Relaxed point defects in TiS3 (P21/m)

Each is one defect in a periodic cell, named by the atoms that it adds and removes. Nearby atoms may have rearranged, and its site needn't be the most stable one. Unless it was free, the lattice is the bulk crystal's, which may come from another functional.

One interstitial B atom (BS36Ti12, charge +3), loosely relaxed in HSE06:
49
Lattice="3.8394 0 8.75 9.9918 0 0.0164 0 10.2076 0" pbc="T T T"
S 1.554 9.352 1.451
S 1.683 2.542 1.551
S 4.728 2.554 1.592
S 6.74 2.594 1.569
S 9.67 2.57 1.563
S 4.729 5.946 1.598
S 6.741 5.898 1.576
S 9.672 5.935 1.557
S 1.684 5.957 1.553
S 4.584 9.359 1.62
S 9.547 9.357 1.596
S 6.611 9.356 1.693
Ti 10.613 0.846 3.009
Ti 10.61 7.653 3.008
Ti 5.798 1.009 3.089
Ti 5.719 4.243 3.071
Ti 10.69 4.249 3.05
Ti 5.802 7.496 3.084
B 4.016 9.354 3.54
S 3.053 0.76 3.857
S 3.213 4.25 3.924
S 3.049 7.741 3.858
S 8.191 0.868 3.955
S 8.196 4.252 3.96
S 8.189 7.632 3.954
S 5.445 9.354 4.741
S 10.72 2.547 4.805
S 10.719 5.963 4.803
S 10.663 9.358 4.828
S 5.695 2.563 4.863
S 5.692 5.939 4.856
Ti 3.182 2.578 5.71
Ti 8.217 2.571 5.727
Ti 3.182 5.929 5.708
Ti 8.218 5.938 5.729
Ti 8.33 9.359 5.703
Ti 3.012 9.356 5.853
S 7.181 0.809 7.112
S 7.181 7.704 7.113
S 4.131 0.851 7.191
S 9.186 0.863 7.225
S 12.113 0.923 7.232
S 4.194 4.254 7.161
S 7.22 4.256 7.222
S 9.228 4.251 7.187
S 12.179 4.257 7.174
S 9.186 7.642 7.224
S 12.112 7.588 7.232
S 4.131 7.651 7.191

One interstitial B atom (BS36Ti12, charge +1), loosely relaxed in HSE06:
49
Lattice="3.8394 0 8.75 9.9918 0 0.0164 0 10.2076 0" pbc="T T T"
S 1.615 2.527 1.59
S 4.727 2.532 1.604
S 6.728 2.582 1.566
S 9.604 2.588 1.571
S 6.728 5.918 1.567
S 9.604 5.918 1.568
S 1.615 5.969 1.592
S 4.727 5.975 1.607
S 1.688 9.352 1.603
S 4.647 9.357 1.613
S 7.121 9.356 1.694
S 9.194 9.356 1.72
B 3.166 9.355 2.722
Ti 5.835 0.825 3.019
Ti 10.5 0.829 3.026
Ti 5.835 7.679 3.019
Ti 10.499 7.672 3.028
Ti 5.703 4.251 3.075
Ti 10.627 4.25 3.083
S 3.176 0.752 3.814
S 3.175 7.752 3.814
S 3.168 4.253 3.908
S 8.166 0.893 4.012
S 8.164 4.252 3.995
S 8.165 7.61 4.012
S 5.667 2.536 4.814
S 10.667 2.536 4.821
S 5.667 5.972 4.814
S 10.667 5.97 4.821
S 5.705 9.359 4.822
S 10.629 9.357 4.823
Ti 3.171 2.573 5.673
Ti 3.17 5.937 5.672
Ti 3.174 9.357 5.714
Ti 8.167 2.567 5.77
Ti 8.167 5.942 5.771
Ti 8.166 9.358 5.76
S 4.17 0.863 7.134
S 12.152 0.867 7.137
S 4.175 4.254 7.119
S 12.157 4.257 7.138
S 4.174 7.641 7.13
S 12.156 7.647 7.144
S 7.161 0.85 7.225
S 9.168 0.85 7.227
S 7.162 4.254 7.25
S 9.173 4.254 7.241
S 7.165 7.66 7.229
S 9.171 7.658 7.223

One interstitial B atom (BS36Ti12, atomic moments summing to 0.8 μB), relaxed in HSE06:
49
Lattice="3.8394 0 8.75 9.9918 0 0.0164 0 10.2076 0" pbc="T T T"
S 6.723 2.574 1.549
S 1.611 2.526 1.585
S 4.72 2.534 1.605
S 9.6 2.582 1.575
S 6.724 5.921 1.551
S 9.605 5.927 1.565
S 1.616 5.97 1.591
S 4.723 5.975 1.604
S 1.699 9.352 1.621
S 4.641 9.357 1.622
S 7.117 9.355 1.694
S 9.211 9.357 1.702
B 3.169 9.355 2.754
Ti 5.826 0.829 3.018
Ti 10.504 0.829 3.027
Ti 5.827 7.674 3.019
Ti 10.503 7.671 3.027
Ti 5.705 4.251 3.07
Ti 10.629 4.251 3.079
S 3.178 0.757 3.805
S 3.177 7.749 3.806
S 3.17 4.252 3.883
S 8.165 0.887 4
S 8.166 4.252 3.973
S 8.164 7.614 4
S 5.681 2.547 4.809
S 10.654 2.547 4.817
S 5.681 5.96 4.809
S 10.653 5.961 4.817
S 5.707 9.358 4.816
S 10.626 9.357 4.82
Ti 3.17 2.643 5.697
Ti 8.166 2.566 5.744
Ti 3.171 5.866 5.697
Ti 8.166 5.943 5.745
Ti 3.175 9.358 5.72
Ti 8.165 9.358 5.745
S 4.167 0.859 7.141
S 12.155 0.861 7.144
S 4.173 7.648 7.135
S 7.16 0.853 7.212
S 9.167 0.85 7.211
S 4.176 4.253 7.227
S 7.163 4.254 7.223
S 9.175 4.253 7.211
S 7.164 7.658 7.217
S 9.172 7.655 7.206
S 12.161 7.654 7.153
S 12.166 4.255 7.253

One interstitial B atom (BS36Ti12, charge -1), loosely relaxed in HSE06:
49
Lattice="3.8394 0 8.75 9.9918 0 0.0164 0 10.2076 0" pbc="T T T"
S 6.727 2.576 1.548
S 1.602 2.514 1.579
S 4.724 2.537 1.592
S 9.593 2.591 1.576
S 6.727 5.913 1.554
S 9.599 5.923 1.564
S 1.61 5.967 1.581
S 4.726 5.98 1.598
S 1.704 9.348 1.613
S 4.635 9.358 1.627
S 7.131 9.351 1.695
S 9.203 9.357 1.682
B 3.165 9.354 2.761
Ti 5.826 0.828 3.018
Ti 10.491 0.818 3.027
Ti 5.827 7.674 3.024
Ti 10.493 7.674 3.025
Ti 5.702 4.248 3.069
Ti 10.63 4.247 3.076
S 3.181 0.777 3.804
S 3.172 7.732 3.808
S 3.172 4.258 3.905
S 8.162 0.886 4.006
S 8.166 4.253 3.983
S 8.163 7.616 4.006
S 5.677 2.541 4.81
S 10.657 2.538 4.815
S 5.675 5.964 4.81
S 10.655 5.968 4.816
S 5.707 9.357 4.814
S 10.627 9.356 4.82
Ti 3.171 2.586 5.689
Ti 3.172 5.925 5.694
Ti 3.176 9.361 5.707
Ti 8.167 9.36 5.746
Ti 8.165 2.568 5.752
Ti 8.166 5.947 5.755
S 4.173 0.847 7.16
S 9.17 0.845 7.219
S 7.162 0.859 7.219
S 12.159 0.866 7.165
S 4.176 4.245 7.169
S 9.178 4.247 7.223
S 7.166 4.26 7.236
S 12.165 4.262 7.193
S 4.179 7.647 7.15
S 7.168 7.667 7.227
S 9.176 7.652 7.212
S 12.165 7.668 7.176

One interstitial B atom (BS36Ti12, charge +2, atomic moments summing to 0.8 μB), loosely relaxed in HSE06:
49
Lattice="3.8394 0 8.75 9.9918 0 0.0164 0 10.2076 0" pbc="T T T"
S 4.721 2.573 1.538
S 6.726 2.593 1.498
S 4.726 5.931 1.542
S 6.731 5.899 1.504
S 1.556 9.351 1.461
S 1.681 2.541 1.568
S 9.667 2.572 1.587
S 9.671 5.937 1.58
S 1.685 5.955 1.571
S 4.571 9.358 1.625
S 9.548 9.36 1.599
S 6.588 9.352 1.757
Ti 10.617 0.844 3.024
Ti 10.615 7.656 3.023
Ti 5.795 1.09 3.081
Ti 5.725 4.244 3.052
Ti 10.692 4.249 3.073
Ti 5.804 7.41 3.079
B 4.027 9.354 3.514
S 3.05 0.766 3.868
S 3.192 4.249 3.934
S 3.045 7.737 3.87
S 8.206 0.883 3.957
S 8.211 4.249 3.965
S 8.203 7.617 3.955
S 5.439 9.353 4.711
S 10.721 2.543 4.821
S 10.721 5.967 4.818
S 10.661 9.359 4.836
S 5.687 2.58 4.882
S 5.684 5.924 4.878
Ti 3.184 2.582 5.719
Ti 8.217 2.573 5.734
Ti 3.184 5.925 5.716
Ti 8.216 5.935 5.733
Ti 8.317 9.36 5.686
Ti 3.033 9.357 5.835
S 7.18 0.805 7.105
S 7.182 7.709 7.107
S 4.139 0.848 7.189
S 9.183 0.853 7.225
S 12.12 0.914 7.231
S 4.19 4.253 7.173
S 7.23 4.257 7.235
S 9.237 4.252 7.185
S 12.174 4.258 7.192
S 9.186 7.647 7.218
S 12.121 7.599 7.232
S 4.14 7.652 7.185
